Relaxed crystal structures

NdGaTe2 (R-3m), relaxed in r2SCAN+rVV10:
{"group": "R-3m", "cell": {"a": 4.44, "c": 22.676}, "sites": [["Nd", "3a", 0, 0, 0], ["Ga", "3b", 0, 0, 0.5], ["Te", "6c", 0, 0, 0.2509]]}
